Relaxed surfaces of HfTa2C3 (Immm)

Miller indices refer to the conventional cell with roughly a = 3.2 Å, b = 9.6 Å, c = 4.5 Å. A slab's termination, or an adsorbate's site, needn't be the most stable one. Unless it was free, the lattice is the bulk crystal's, which may come from another functional.

A (001) slab (12 C, 4 Hf and 8 Ta atoms), relaxed in RPBE:
24
Lattice="3.2157 0 0 0 9.6488 0 0 0 21.8238" pbc="T T F"
Hf 0 0 7.52
C 1.608 1.674 7.474
C 1.608 4.824 7.466
C 1.608 7.974 7.474
Ta 0 3.239 7.675
Ta 0 6.41 7.675
C 0 0 9.695
Ta 1.608 1.574 9.817
C 0 3.188 9.752
Hf 1.608 4.824 9.847
C 0 6.461 9.752
Ta 1.608 8.075 9.817
Hf 0 0 11.977
Ta 0 3.251 12.006
Ta 0 6.398 12.006
C 1.608 1.637 12.072
C 1.608 4.824 12.129
C 1.608 8.012 12.072
Ta 1.608 1.586 14.149
Ta 1.608 8.063 14.149
C 0 3.15 14.35
Hf 1.608 4.824 14.304
C 0 6.499 14.35
C 0 0 14.357

A (001) slab with H added as an adsorbate (24 C, 1 H, 8 Hf and 16 Ta atoms), relaxed in RPBE with the first 24 atoms held:
49
Lattice="6.4313 0 0 0 9.6488 0 0 0 21.8238" pbc="T T F"
C 1.608 1.674 6.224
C 4.823 1.674 6.224
C 1.608 4.824 6.216
C 4.823 4.824 6.216
C 1.608 7.974 6.224
C 4.823 7.974 6.224
Hf 0 0 6.27
Hf 3.216 0 6.27
Ta 0 3.239 6.425
Ta 3.216 3.239 6.425
Ta 0 6.41 6.425
Ta 3.216 6.41 6.425
C 0 0 8.445
C 3.216 0 8.445
C 0 3.188 8.502
C 3.216 3.188 8.502
C 0 6.461 8.502
C 3.216 6.461 8.502
Ta 1.608 1.574 8.567
Ta 4.823 1.574 8.567
Hf 1.608 4.824 8.597
Hf 4.823 4.824 8.597
Ta 1.608 8.075 8.567
Ta 4.823 8.075 8.567
Hf 0.019 9.62 10.74
Hf 3.197 9.62 10.74
C 1.608 1.632 10.822
C 4.823 1.632 10.813
Ta 0.01 3.253 10.755
Ta 3.206 3.253 10.755
Ta 0.03 6.419 10.775
Ta 3.186 6.419 10.775
C 1.608 8.005 10.801
C 4.823 8.008 10.828
C 1.608 4.824 10.881
C 4.823 4.825 10.87
Ta 1.608 1.589 12.903
Ta 4.823 1.575 12.885
Ta 4.823 8.063 12.914
Hf 4.823 4.822 13.041
C 3.23 0.011 13.101
C 6.417 0.011 13.101
C 0.002 3.15 13.085
C 3.214 3.15 13.085
Hf 1.608 4.823 13.065
C 3.226 6.487 13.087
C 6.421 6.487 13.087
Ta 1.608 8.072 13.099
H 1.608 8.111 14.928

A (130) slab (12 C, 4 Hf and 8 Ta atoms), relaxed in RPBE:
24
Lattice="4.5492 0 0 -2.2746 6.8221 0 0 0 21.873" pbc="T T F"
C 2.275 0.032 7.516
C 0 2.222 7.483
C 2.275 4.548 7.496
Hf 0 4.546 7.573
Ta 0 0.004 7.678
Ta 2.275 2.251 7.689
C 2.275 6.801 9.746
C 2.275 2.267 9.761
Ta 2.275 4.543 9.84
C 0 4.569 9.774
Hf 0 2.303 9.858
Ta 0 6.782 9.861
Ta 2.275 2.313 12.012
Ta 0 4.553 12.033
Hf 2.275 6.793 12.015
C 2.275 0.007 12.112
C 0 2.295 12.127
C 2.275 4.527 12.099
Ta 2.275 0.023 14.184
Ta 0 2.269 14.195
Hf 2.275 4.55 14.3
C 0 0.052 14.39
C 2.275 2.242 14.356
C 0 4.548 14.377

A (130) slab with H added as an adsorbate (24 C, 1 H, 8 Hf and 16 Ta atoms), relaxed in RPBE with the first 24 atoms held:
49
Lattice="2.2746 6.8221 0 -9.0984 0 0 0 0 21.873" pbc="T T F"
C -4.549 2.222 6.233
C 0 2.222 6.233
C -6.824 4.548 6.246
C -2.275 4.548 6.246
C -6.824 0.032 6.266
C -2.275 0.032 6.266
Hf -4.549 4.546 6.323
Hf 0 4.546 6.323
Ta -4.549 0.004 6.428
Ta 0 0.004 6.428
Ta -6.824 2.251 6.439
Ta -2.275 2.251 6.439
C -6.824 2.267 8.511
C -2.275 2.267 8.511
C -4.549 4.569 8.524
C 0 4.569 8.524
C -6.824 6.801 8.496
C -2.275 6.801 8.496
Hf -4.549 2.303 8.608
Hf 0 2.303 8.608
Ta -6.824 4.543 8.59
Ta -2.275 4.543 8.59
Ta -4.549 6.782 8.611
Ta 0 6.782 8.611
C -2.275 0.001 10.849
Ta -6.829 2.307 10.767
Ta -2.269 2.25 10.786
Ta -4.536 4.55 10.787
Ta -0.011 4.585 10.805
Hf -2.248 6.803 10.783
Hf 2.249 6.791 10.779
C -6.823 0.002 10.854
C -4.549 2.294 10.883
C 0.001 2.296 10.879
C -6.823 4.522 10.857
C -2.274 4.52 10.853
Ta -6.823 0.017 12.929
Ta -4.555 2.267 12.958
Ta 0.006 2.269 12.951
C -9.078 0.047 13.145
C -4.569 0.05 13.145
Ta -2.273 0.024 13.123
C -6.824 2.243 13.101
C -2.273 2.253 13.107
Hf -6.821 4.546 13.064
C -4.549 4.547 13.124
Hf -2.277 4.543 13.059
C 0 4.523 13.117
H -0.002 6.8 14.955

A (130) slab with H added as an adsorbate (24 C, 1 H, 8 Hf and 16 Ta atoms), relaxed in RPBE with the first 24 atoms held:
49
Lattice="2.2746 6.8221 0 -9.0984 0 0 0 0 21.873" pbc="T T F"
C -4.549 2.222 6.233
C 0 2.222 6.233
C -6.824 4.548 6.246
C -2.275 4.548 6.246
C -6.824 0.032 6.266
C -2.275 0.032 6.266
Hf -4.549 4.546 6.323
Hf 0 4.546 6.323
Ta -4.549 0.004 6.428
Ta 0 0.004 6.428
Ta -6.824 2.251 6.439
Ta -2.275 2.251 6.439
C -6.824 2.267 8.511
C -2.275 2.267 8.511
C -4.549 4.569 8.524
C 0 4.569 8.524
C -6.824 6.801 8.496
C -2.275 6.801 8.496
Hf -4.549 2.303 8.608
Hf 0 2.303 8.608
Ta -6.824 4.543 8.59
Ta -2.275 4.543 8.59
Ta -4.549 6.782 8.611
Ta 0 6.782 8.611
Ta -6.828 2.31 10.755
Ta -2.272 2.312 10.756
C -2.276 4.527 10.846
Ta -0.007 4.545 10.782
Ta -4.541 4.554 10.777
Hf -6.825 6.793 10.777
Hf -2.273 6.797 10.758
C -6.819 0.01 10.867
C -2.278 0.006 10.869
C -4.548 2.297 10.872
C 0 2.29 10.879
C -6.823 4.528 10.851
Ta -6.746 0.025 12.922
Ta -2.351 0.024 12.925
Ta -4.543 2.288 12.938
Ta -0.007 2.326 12.939
Hf -6.816 4.514 13.027
Hf -2.281 4.537 13.044
C -4.55 0.047 13.148
C -6.818 2.248 13.115
C -2.281 2.246 13.117
C -4.545 4.547 13.138
C -0.004 4.544 13.148
C 0.001 0.057 13.273
H -6.822 6.637 14.371
